Relaxed structures from a DFT study of these cases:
- an O vacancy near the interface of amorphous HfO2 on amorphous InGaZn4O7
- an O vacancy with added 2 H near the interface of amorphous HfO2 on amorphous InGaZn4O7

They can include metastable forms and reference structures, such as a clean host or a free molecule. Learned potentials proposed many of the starting structures, and made any amorphous part.

A periodic cell (Ga11H2Hf40In11O156Zn44, charge +2), relaxed in r2SCAN:
264
Lattice="11 0 0 0 11 0 0 0 26.5684" pbc="T T T"
O 4.429 8.636 0.083
O 2.982 6.478 0.627
O 10.974 7.137 0.57
In 1.469 2.566 0.834
O 6.8 8.983 0.888
O 9.719 9.506 0.907
Zn 0.121 10.829 1.016
Zn 7.334 7.115 1.098
O 1.889 10.011 1.245
O 6.172 5.556 1.314
Zn 2.862 8.389 1.344
Zn 5.894 1.823 1.449
O 1.32 4.517 1.477
O 5.198 10.995 1.51
In 7.986 10.531 1.589
Zn 4.398 5.964 1.934
O 10.836 1.596 2.005
Zn 3.327 0.077 2.054
Zn 10.145 7.916 2.187
O 7.764 1.454 2.321
Zn 5.543 9.159 2.441
O 2.604 1.853 2.455
O 5.362 3.261 2.615
O 8.875 4.125 2.664
Zn 6.906 4.367 2.683
Ga 9.274 2.363 2.761
O 8.397 7.245 2.789
O 4.248 7.812 2.778
Zn 1.439 5.167 3.246
O 3.419 5.437 3.619
O 7.026 9.946 3.58
Zn 0.957 1.813 3.686
In 3.683 3.204 3.741
O 0.061 6.459 3.677
O 10.245 9.13 3.923
O 3.934 10.535 3.925
In 9.008 5.686 4.119
Zn 5.722 0.194 4.357
O 1.673 3.492 4.45
Zn 8.161 8.636 4.42
O 9.908 1.839 4.499
Ga 3.677 7.119 4.453
O 2.163 8.291 4.53
O 7.055 4.846 4.626
Zn 10.083 10.904 4.678
Ga 0.378 7.899 4.783
O 1.223 0.265 5.045
O 4.962 2.007 5.026
Ga 2.686 9.999 5.091
Zn 6.289 3.323 5.404
O 8.215 7.166 5.678
O 4.996 7.348 5.695
Zn 0.937 4.592 5.942
O 9.955 4.891 5.871
Zn 9.468 3.003 6.073
Zn 6.474 6.106 6.071
O 8.858 10.375 6.095
O 2.186 5.954 6.439
O 5.937 10.803 6.382
Ga 1.118 1.293 6.602
O 0.018 7.879 6.579
O 7.683 2.361 6.73
Zn 5.29 8.946 6.743
Zn 4.614 1.267 6.766
O 3.243 9.485 6.8
Ga 7.622 0.442 6.911
O 0.338 2.892 6.946
O 5.293 4.443 6.863
In 9.407 6.499 7.315
Zn 10.103 9.488 7.331
O 2.789 1.112 7.374
Zn 3.648 5.216 7.439
Zn 1.822 7.473 7.644
O 0.15 0.143 7.7
O 7.577 5.454 7.969
In 6.57 3.568 8.343
O 6.29 8.272 8.348
Ga 2.548 10.365 8.335
O 5.158 1.97 8.556
O 7.643 0.183 8.73
Zn 0.55 3.8 8.722
O 10.637 5.511 8.737
O 9.357 8.326 8.756
O 2.514 4.019 8.943
O 3.456 6.797 8.859
O 1.455 8.954 8.897
Zn 3.224 2.238 9.169
Ga 0.138 0.843 9.411
Zn 4.571 8.272 9.432
O 4.136 10.176 9.444
Zn 5.731 0.384 9.498
In 6.662 6.363 9.592
O 1.953 0.686 9.765
O 10.578 2.502 9.83
In 7.664 9.243 9.789
O 5.274 4.785 10.039
In 10.871 8.867 10.326
Zn 8.258 1.273 10.423
O 7.337 3.022 10.382
In 3.195 5.414 10.419
O 10.002 10.828 10.401
Ga 10.202 5.824 10.468
O 8.354 6.039 10.885
O 5.978 7.883 10.864
O 3.966 1.869 11.137
Zn 5.5 3.07 11.122
O 0.453 7.021 11.116
O 6.839 10.922 11.077
In 3.177 10.797 11.29
O 8.866 8.783 11.513
Zn 8.323 4.192 11.67
O 10.338 4.457 11.725
Zn 10.703 2.536 11.802
O 1.464 9.713 11.901
O 2.194 4.535 12.104
O 3.645 6.743 12.107
H 5.36 5.059 12.174
Zn 2.018 7.879 12.16
Zn 2.681 2.669 12.317
Zn 9.255 10.555 12.267
O 8.98 1.563 12.395
O 4.441 9.545 12.38
Zn 8.255 7.275 12.569
Ga 5.101 7.805 12.577
O 5.179 4.338 12.8
Zn 6.205 10.579 12.833
O 1.059 1.737 12.936
Zn 0.408 5.477 13.065
O 6.505 6.945 13.47
O 8.152 4.159 13.607
Zn 3.339 5.193 13.578
O 4.86 0.689 13.734
Zn 0.948 10.815 13.678
O 1.385 7.102 13.803
O 9.602 6.626 13.866
O 10.155 9.96 13.874
Ga 8.337 2.353 14.017
H 6.756 2.028 14.173
O 7.16 9.614 14.222
O 3.135 2.925 14.296
Zn 6.437 4.972 14.281
Zn 10.729 8.128 14.346
Zn 4.021 10.081 14.365
O 10.965 4.211 14.626
O 4.496 8.155 14.651
O 2.186 9.719 14.822
Hf 4.865 2.178 15.044
Hf 1.224 2.675 14.977
O 9.398 1.541 15.266
Hf 9.343 5.254 15.391
O 3.069 5.718 15.409
Hf 8.729 10.365 15.385
Hf 2.554 7.702 15.453
Hf 6.522 7.876 15.527
O 1.039 0.853 15.562
O 7.401 6 15.716
O 5.38 4.019 15.789
O 8.457 8.422 16.125
O 0.647 7.994 16.163
O 8.253 3.764 16.254
O 7.444 0.571 16.441
O 4.62 1.102 16.58
O 10.255 10.05 16.621
O 1.939 3.328 16.742
O 5.829 9.203 16.942
Hf 1.331 10.312 16.889
O 5.377 6.639 16.998
O 9.881 6.073 17.132
Hf 3.389 4.753 17.197
O 2.922 8.843 17.171
Hf 8.74 2.061 17.323
Hf 6.701 4.796 17.424
Hf 10.098 8.087 17.494
Hf 5.909 0.146 17.774
O 1.971 0.727 18.081
O 10.302 3.556 18.088
Hf 4.514 8.024 18.185
O 10.242 1.069 18.298
O 2.975 6.333 18.299
O 7.318 3.02 18.404
O 4.927 4.232 18.387
Hf 0.959 2.352 18.516
O 0.352 9.431 18.664
O 7.751 5.93 18.766
O 7.656 0.494 18.914
O 8.746 8.761 18.906
O 4.825 9.923 19.04
O 2.378 3.892 19.146
Hf 9.637 5.165 19.214
O 5.213 1.541 19.317
O 0.297 6.872 19.313
Hf 9.445 10.659 19.612
O 5.654 7.452 19.821
Hf 4.236 3.263 20.09
Hf 1.849 5.715 20.133
Hf 7.702 7.717 20.288
Hf 7.272 2.084 20.403
O 8.721 3.721 20.442
Hf 1.123 8.829 20.403
O 0.722 2.037 20.504
Hf 4.425 0.022 20.632
O 2.777 7.6 20.646
O 2.46 10.356 20.617
O 0.027 4.7 20.73
O 9.068 1.198 20.858
O 9.042 6.459 20.949
O 5.929 3.526 21.097
O 10.946 10.401 21.076
O 3.398 1.733 21.207
O 3.573 4.987 21.198
O 8.419 9.569 21.285
O 6.268 0.533 21.435
Hf 10.126 2.801 21.567
Hf 4.735 7.431 21.684
Hf 1.639 0.77 21.893
O 4.774 9.487 21.932
O 0.012 8.021 22.062
O 6.772 8.01 22.14
O 1.433 5.954 22.327
Hf 10.225 5.955 22.523
O 5.763 5.937 22.645
O 7.81 2.556 22.653
Hf 6.697 10.049 22.714
O 10.873 1.187 22.95
O 1.717 3.207 22.902
Hf 9.977 9.907 22.891
Hf 6.554 4.121 23
Hf 2.935 4.641 23.139
O 1.612 9.762 23.065
O 10.324 3.993 23.212
O 8.297 5.516 23.447
O 3.613 7.368 23.373
Hf 1.587 7.733 23.475
O 4.638 3.508 23.63
O 8.352 10.92 23.571
O 2.407 0.995 23.829
O 8.9 8.283 23.775
Hf 7.152 7.113 24.105
O 5.762 0.626 24.234
Hf 0.549 2.485 24.507
O 10.986 6.75 24.487
O 6.137 8.926 24.491
Hf 7.772 1.533 24.65
O 2.474 5.705 24.822
O 10.788 9.736 24.813
Hf 4.094 1.91 24.869
Zn 9.161 4.167 24.921
O 7.211 3.606 24.98
O 9.563 2.132 25.1
Hf 1.877 10.444 25.095
O 5.646 6.129 25.246
O 2.15 8.405 25.312
Hf 3.951 7.16 25.45
O 2.421 2.97 25.561
Hf 9.877 8.13 25.669
O 3.713 0.069 25.795
O 0.008 4.132 25.753
O 8.216 7.026 25.917
Hf 5.606 10.212 26.038
O 0.829 0.947 26.055
O 7.328 0.406 26.308
Zn 5.938 4.418 26.267
O 5.133 2.633 26.398
Hf 1.118 5.678 26.395

A periodic cell (Ga11H2Hf40In11O156Zn44, charge +2), relaxed in r2SCAN:
264
Lattice="11 0 0 0 11 0 0 0 26.5684" pbc="T T T"
O 4.412 8.615 0.108
O 2.972 6.466 0.635
O 10.963 7.12 0.559
In 1.493 2.528 0.848
O 6.789 8.975 0.9
O 9.724 9.498 0.883
Zn 0.152 10.799 1.042
Zn 7.339 7.112 1.107
O 6.18 5.55 1.308
Zn 5.895 1.805 1.446
Zn 2.865 8.369 1.391
O 1.881 9.977 1.391
O 1.318 4.487 1.479
O 5.183 10.983 1.524
In 7.994 10.522 1.577
Zn 4.415 5.977 1.945
O 10.861 1.579 2.012
Zn 3.33 0.053 2.132
Zn 10.165 7.919 2.182
O 7.789 1.448 2.302
O 2.626 1.847 2.478
Zn 5.552 9.152 2.477
O 5.378 3.258 2.589
O 8.893 4.121 2.663
Zn 6.921 4.361 2.685
Ga 9.297 2.359 2.755
O 8.418 7.247 2.784
O 4.256 7.803 2.813
Zn 1.461 5.165 3.239
O 3.442 5.432 3.618
O 7.05 9.952 3.579
Zn 0.977 1.822 3.709
In 3.716 3.21 3.744
O 0.093 6.479 3.663
O 10.261 9.145 3.916
O 3.976 10.542 3.991
In 9.035 5.688 4.114
Zn 5.768 0.213 4.372
Zn 8.189 8.642 4.413
O 9.941 1.853 4.496
O 1.704 3.505 4.45
Ga 3.676 7.095 4.503
O 7.079 4.863 4.619
O 2.192 8.312 4.567
Zn 10.117 10.918 4.683
Ga 0.402 7.92 4.774
O 5.007 2.035 5.028
O 1.26 0.273 5.079
Ga 2.722 10.005 5.153
Zn 6.341 3.344 5.443
O 8.251 7.178 5.674
O 5.035 7.37 5.699
Zn 0.996 4.627 5.937
O 10.007 4.914 5.865
Zn 9.527 3.021 6.081
Zn 6.507 6.122 6.079
O 8.895 10.405 6.106
O 2.276 6.006 6.371
O 5.98 10.825 6.389
Ga 1.169 1.303 6.636
O 0.062 7.906 6.577
O 7.735 2.397 6.732
Zn 5.334 8.968 6.739
Zn 4.643 1.291 6.762
Ga 7.661 0.485 6.916
O 0.401 2.919 6.941
O 5.35 4.481 6.878
O 3.274 9.475 6.87
In 9.448 6.522 7.306
Zn 10.155 9.52 7.323
O 2.835 1.109 7.418
Zn 3.68 5.22 7.44
Zn 1.933 7.548 7.587
O 0.191 0.167 7.733
O 7.619 5.499 8
In 6.601 3.608 8.388
O 6.328 8.312 8.355
Ga 2.618 10.399 8.434
O 5.207 2.004 8.514
O 7.688 0.234 8.735
Zn 0.629 3.838 8.716
O 10.704 5.552 8.719
O 3.529 6.813 8.846
O 9.403 8.358 8.758
O 2.591 4.06 8.895
O 1.521 8.959 8.914
Zn 3.294 2.279 9.217
Ga 0.223 0.876 9.44
Zn 4.594 8.313 9.435
Zn 5.731 0.477 9.537
In 6.68 6.414 9.617
O 4.18 10.208 9.563
In 7.699 9.306 9.731
O 2.017 0.699 9.844
O 10.636 2.538 9.805
O 5.357 4.8 10.095
In 10.924 8.906 10.284
Zn 8.304 1.308 10.421
O 7.386 3.044 10.378
In 3.316 5.431 10.42
Ga 10.22 5.874 10.427
O 10.076 10.844 10.403
O 8.382 6.082 10.88
O 5.965 7.938 10.878
O 6.856 0.01 11.061
O 4.024 1.964 11.104
O 0.371 7.099 11.187
Zn 5.578 3.19 11.304
O 8.786 8.892 11.525
In 3.297 10.876 11.474
Zn 8.371 4.203 11.624
O 10.367 4.497 11.672
Zn 10.733 2.583 11.764
O 1.539 9.741 11.934
O 2.26 4.534 11.994
O 3.624 6.8 12.124
Zn 1.992 7.892 12.185
Zn 2.643 2.668 12.323
Zn 9.405 10.601 12.27
O 9.06 1.551 12.376
Zn 8.269 7.329 12.522
Ga 5.082 7.821 12.595
O 4.673 9.663 12.6
Zn 6.547 10.265 12.711
O 0.979 1.783 12.973
Zn 0.238 5.551 13.067
O 5.364 3.612 13.209
O 6.517 6.933 13.402
O 3.606 0.812 13.555
O 8.221 4.094 13.561
Zn 2.988 5.234 13.631
Zn 0.987 10.69 13.686
O 1.411 7.008 13.807
Zn 6.474 5.012 13.917
O 9.536 6.644 13.864
O 10.163 9.887 13.905
Ga 8.397 2.287 14.013
H 2.806 0.856 14.108
H 6.927 1.637 14.172
O 7.147 9.522 14.298
O 2.846 3.138 14.359
Zn 10.76 8.047 14.41
O 10.914 4.343 14.63
Hf 4.685 2.442 14.747
O 4.548 8.1 14.716
Zn 4.234 10.121 14.677
O 2.259 9.588 14.82
Hf 0.889 2.608 15.003
O 9.707 1.823 15.278
Hf 9.229 5.223 15.369
Hf 8.771 10.158 15.449
O 1.203 0.719 15.471
O 3.079 5.692 15.479
Hf 2.591 7.663 15.495
Hf 6.489 7.77 15.546
O 7.208 5.834 15.599
O 4.888 0.706 15.9
O 5.01 3.789 16.111
O 8.492 8.273 16.125
O 8.144 3.724 16.24
O 0.673 7.858 16.189
O 7.658 0.521 16.422
O 10.328 9.938 16.64
O 1.738 3.26 16.757
Hf 1.383 10.251 16.891
O 5.408 6.632 17.039
O 5.916 9.154 16.965
O 9.774 5.986 17.127
Hf 3.286 4.62 17.211
O 2.953 8.819 17.186
Hf 8.771 2.083 17.31
Hf 6.602 4.75 17.438
Hf 5.913 0.126 17.618
Hf 10.189 7.952 17.569
O 1.989 0.706 18.057
O 10.235 3.495 18.123
Hf 4.515 7.98 18.214
O 10.244 0.993 18.276
O 2.945 6.291 18.294
O 7.278 2.954 18.386
Hf 0.919 2.296 18.528
O 4.87 4.336 18.517
O 0.441 9.33 18.682
O 7.679 5.857 18.759
O 7.587 0.415 18.895
O 8.777 8.701 18.901
O 4.796 9.95 18.927
O 2.323 3.85 19.144
O 5.122 1.537 19.168
Hf 9.567 5.126 19.215
O 0.196 6.749 19.213
Hf 9.392 10.623 19.59
O 5.646 7.466 19.839
Hf 4.21 3.269 20.104
Hf 1.811 5.696 20.101
Hf 7.683 7.728 20.306
Hf 7.237 2.05 20.35
Hf 4.402 0.028 20.535
O 0.669 2.032 20.526
O 8.658 3.694 20.452
Hf 1.148 8.877 20.465
O 2.754 7.581 20.621
O 2.438 10.391 20.588
O 9.018 1.174 20.82
O 10.967 4.687 20.754
O 8.991 6.438 20.948
O 5.906 3.462 21.111
O 10.898 10.404 21.067
O 3.381 1.716 21.189
O 3.524 4.971 21.195
O 8.372 9.556 21.262
O 6.208 0.54 21.39
Hf 10.053 2.777 21.589
Hf 4.708 7.418 21.69
Hf 1.621 0.792 21.891
O 4.733 9.486 21.865
O 10.98 8 22.055
O 6.731 8.022 22.162
O 1.407 5.943 22.32
Hf 10.201 5.928 22.508
O 5.752 5.913 22.617
O 7.828 2.542 22.666
Hf 6.607 10.071 22.718
O 1.698 3.187 22.913
Hf 9.923 9.892 22.874
O 10.846 1.17 22.963
Hf 6.545 4.101 22.992
O 1.627 9.729 23.003
Hf 2.907 4.631 23.141
O 10.298 3.971 23.228
O 8.272 5.505 23.447
O 3.585 7.346 23.367
Hf 1.549 7.708 23.48
O 8.305 10.905 23.55
O 4.617 3.501 23.628
O 2.405 0.982 23.808
O 8.869 8.276 23.775
Hf 7.126 7.107 24.101
O 5.737 0.609 24.21
Hf 0.521 2.473 24.522
O 10.957 6.729 24.482
O 6.078 8.915 24.493
Hf 7.758 1.52 24.654
O 2.447 5.699 24.825
O 10.791 9.701 24.763
Hf 4.082 1.897 24.863
Zn 9.139 4.16 24.929
O 7.193 3.591 24.977
Hf 1.864 10.433 25.038
O 9.544 2.106 25.123
O 5.619 6.115 25.234
O 2.144 8.41 25.301
Hf 3.929 7.155 25.457
O 2.402 2.948 25.563
Hf 9.861 8.115 25.66
O 3.687 0.046 25.786
O 10.984 4.118 25.757
O 8.197 7.023 25.912
O 0.831 0.906 26.052
Hf 5.576 10.191 26.06
O 7.298 0.389 26.303
Zn 5.923 4.408 26.27
O 5.125 2.611 26.387
Hf 1.105 5.651 26.409

A periodic cell (Ga11H2Hf40In11O156Zn44, charge +4), relaxed in r2SCAN:
264
Lattice="11 0 0 0 11 0 0 0 26.5684" pbc="T T T"
O 4.396 8.64 0.139
O 10.94 7.136 0.566
O 2.954 6.491 0.666
In 1.433 2.546 0.861
O 9.695 9.507 0.894
O 6.735 8.963 0.957
Zn 0.124 10.808 1.047
Zn 7.333 7.125 1.14
O 6.178 5.565 1.322
O 1.885 10.004 1.318
Zn 5.929 1.812 1.433
O 5.198 0.002 1.502
O 1.28 4.503 1.486
Zn 2.858 8.382 1.454
In 7.975 10.511 1.618
O 10.839 1.578 2.023
Zn 4.414 6.021 1.979
Zn 3.327 0.088 2.079
Zn 10.154 7.934 2.193
O 7.774 1.459 2.306
O 2.619 1.863 2.459
O 5.38 3.279 2.534
Zn 5.498 9.167 2.556
O 8.884 4.135 2.67
Zn 6.922 4.378 2.704
Ga 9.283 2.368 2.776
O 8.404 7.269 2.797
O 4.217 7.804 2.877
Zn 1.466 5.191 3.232
O 3.458 5.416 3.614
O 0.1 6.517 3.646
O 7.044 9.962 3.584
Zn 0.976 1.84 3.713
In 3.716 3.222 3.725
O 10.25 9.175 3.913
O 4.008 10.562 3.924
In 9.053 5.716 4.117
Zn 5.79 0.255 4.372
O 1.705 3.526 4.429
O 9.944 1.872 4.507
Zn 8.202 8.709 4.487
O 7.088 4.88 4.609
Ga 3.619 7.041 4.62
O 2.188 8.356 4.575
Zn 10.139 10.942 4.709
Ga 0.403 7.96 4.764
O 5.027 2.072 4.986
O 1.282 0.302 5.074
Ga 2.762 10.044 5.115
Zn 6.377 3.351 5.47
O 8.246 7.19 5.68
O 5.061 7.404 5.715
Zn 1.044 4.67 5.911
O 10.046 4.963 5.861
Zn 9.562 3.066 6.09
Zn 6.516 6.145 6.081
O 8.884 10.375 6.093
O 2.394 6.08 6.23
O 6.027 10.871 6.372
Ga 1.169 1.338 6.633
O 0.069 7.909 6.569
Zn 4.665 1.31 6.724
O 7.771 2.439 6.709
O 5.382 4.541 6.845
Zn 5.389 9.006 6.754
O 3.369 9.564 6.82
Ga 7.705 0.529 6.917
O 0.435 2.977 6.918
In 9.466 6.547 7.317
Zn 10.189 9.536 7.326
O 2.848 1.172 7.389
Zn 3.71 5.261 7.455
Zn 2.01 7.59 7.503
O 0.114 0.245 7.701
O 7.627 5.562 8.005
O 5.235 2.063 8.432
In 6.607 3.673 8.393
O 6.382 8.394 8.406
Ga 2.707 10.476 8.399
O 7.763 0.328 8.741
Zn 0.626 3.878 8.702
O 10.723 5.601 8.735
O 2.593 4.124 8.815
O 3.516 6.839 8.832
O 9.496 8.406 8.826
O 1.601 9.023 8.761
Zn 3.291 2.34 9.15
Ga 0.206 0.889 9.43
Zn 4.586 8.352 9.439
Zn 5.741 0.588 9.533
O 4.229 10.261 9.533
In 6.679 6.481 9.625
In 7.802 9.42 9.693
O 2.005 0.7 9.808
O 10.642 2.563 9.778
O 5.358 4.83 10.062
In 0.173 8.989 10.227
O 7.39 3.142 10.36
In 3.321 5.427 10.418
Ga 10.216 5.977 10.426
O 10.108 10.79 10.425
Zn 8.265 1.414 10.496
O 8.389 6.199 10.89
O 5.81 7.857 10.907
O 4.045 2.026 10.956
O 6.792 0.208 11.084
O 0.321 7.207 11.226
Zn 5.576 3.218 11.306
In 3.411 10.926 11.465
Zn 8.336 4.306 11.596
Zn 10.886 2.682 11.686
O 10.345 4.56 11.652
O 8.363 9.088 11.713
O 2.274 4.424 11.937
O 1.633 9.736 11.868
O 3.548 6.731 12.205
Zn 1.966 7.898 12.278
Zn 9.464 10.67 12.273
O 9.144 1.668 12.392
Zn 2.727 2.571 12.356
Zn 8.212 7.352 12.567
Ga 5.015 7.767 12.639
O 4.703 9.623 12.593
Zn 6.655 10.045 12.558
O 0.965 1.786 12.981
Zn 0.116 5.553 13.117
O 5.329 3.523 13.225
O 3.696 0.934 13.396
O 6.462 6.889 13.448
O 8.095 4.159 13.516
Zn 2.905 5.243 13.597
Zn 1.119 10.802 13.637
H 6.64 1.582 13.806
O 1.338 6.932 13.845
O 9.534 6.667 13.888
O 10.218 9.941 13.88
Ga 9.04 2.671 13.983
Zn 6.349 4.965 13.991
O 7.133 9.519 14.335
O 2.767 3.23 14.383
Zn 10.763 8.117 14.412
H 6.711 1.217 14.473
O 10.574 4.048 14.521
Zn 4.12 10.23 14.508
Hf 4.531 2.347 14.707
O 4.519 8.134 14.736
O 2.217 9.564 14.747
Hf 0.953 2.565 15.038
O 9.684 1.622 15.325
Hf 8.773 10.233 15.386
O 1.216 0.724 15.527
Hf 9.156 5.34 15.454
O 3.03 5.711 15.48
Hf 2.591 7.691 15.504
Hf 6.469 7.818 15.547
O 7.195 5.851 15.646
O 4.791 0.672 15.924
O 4.987 3.779 16.085
O 8.522 8.282 16.101
O 8.189 3.712 16.201
O 0.659 7.925 16.208
O 7.558 0.549 16.352
O 10.278 9.988 16.638
O 1.697 3.303 16.784
Hf 1.352 10.266 16.919
O 5.348 6.614 17.034
O 5.917 9.131 17.007
Hf 3.287 4.629 17.181
O 9.82 6.012 17.193
O 2.922 8.832 17.199
Hf 8.721 2.043 17.297
Hf 6.542 4.722 17.425
Hf 10.139 8.024 17.548
Hf 5.858 0.103 17.59
O 1.944 0.726 18.099
O 10.192 3.5 18.147
Hf 4.48 7.958 18.224
O 10.201 1.019 18.299
O 2.932 6.281 18.308
O 7.238 2.956 18.354
O 4.843 4.319 18.528
Hf 0.88 2.317 18.561
O 0.334 9.429 18.688
O 7.584 0.427 18.831
O 7.646 5.839 18.755
O 8.732 8.703 18.913
O 4.754 9.94 18.929
O 5.108 1.529 19.189
O 2.301 3.842 19.18
Hf 9.509 5.096 19.242
O 0.273 6.902 19.338
Hf 9.382 10.615 19.582
O 5.628 7.455 19.846
Hf 4.167 3.252 20.107
Hf 1.823 5.709 20.096
Hf 7.183 2.02 20.287
Hf 7.654 7.711 20.303
Hf 1.077 8.797 20.416
Hf 4.357 0 20.535
O 8.597 3.669 20.451
O 0.621 2.021 20.561
O 2.76 7.59 20.628
O 2.4 10.332 20.588
O 8.955 1.149 20.828
O 10.929 4.697 20.755
O 8.955 6.418 20.977
O 5.88 3.417 21.125
O 10.875 10.375 21.08
O 3.329 1.688 21.188
O 3.554 5.008 21.193
O 8.341 9.547 21.277
O 6.188 0.521 21.379
Hf 9.989 2.743 21.602
Hf 4.686 7.414 21.685
Hf 1.583 0.731 21.871
O 4.712 9.473 21.885
O 10.954 8.004 22.082
O 6.712 8.006 22.168
O 1.397 5.96 22.321
Hf 10.225 5.926 22.492
O 5.776 5.902 22.635
O 7.869 2.546 22.723
Hf 6.608 10.055 22.689
Hf 9.909 9.871 22.881
O 10.83 1.176 22.98
O 1.744 3.269 22.986
Hf 6.524 4.076 22.964
O 1.603 9.748 23.043
O 10.318 3.957 23.222
Hf 2.955 4.719 23.153
O 3.568 7.273 23.371
O 8.286 5.466 23.516
Hf 1.539 7.726 23.488
O 4.625 3.514 23.641
O 8.292 10.89 23.57
O 2.372 1.004 23.811
O 8.849 8.258 23.782
Hf 7.104 7.106 24.11
O 5.737 0.633 24.221
Hf 0.557 2.491 24.507
O 10.96 6.738 24.495
O 6.06 8.912 24.497
Hf 7.732 1.481 24.668
Hf 4.049 1.905 24.838
O 10.772 9.695 24.782
Zn 9.124 4.125 24.877
O 2.45 5.692 24.874
O 7.169 3.572 25.001
O 9.52 2.167 25.136
Hf 1.841 10.445 25.065
O 5.601 6.124 25.259
O 2.161 8.424 25.297
Hf 3.905 7.165 25.49
O 2.427 2.921 25.62
O 10.994 4.115 25.749
Hf 9.844 8.116 25.668
O 3.685 0.068 25.778
O 8.149 7.061 25.939
O 0.787 0.924 26.045
Hf 5.56 10.196 26.051
O 7.307 0.351 26.316
Zn 5.924 4.444 26.278
O 5.191 2.628 26.369
Hf 1.085 5.667 26.423
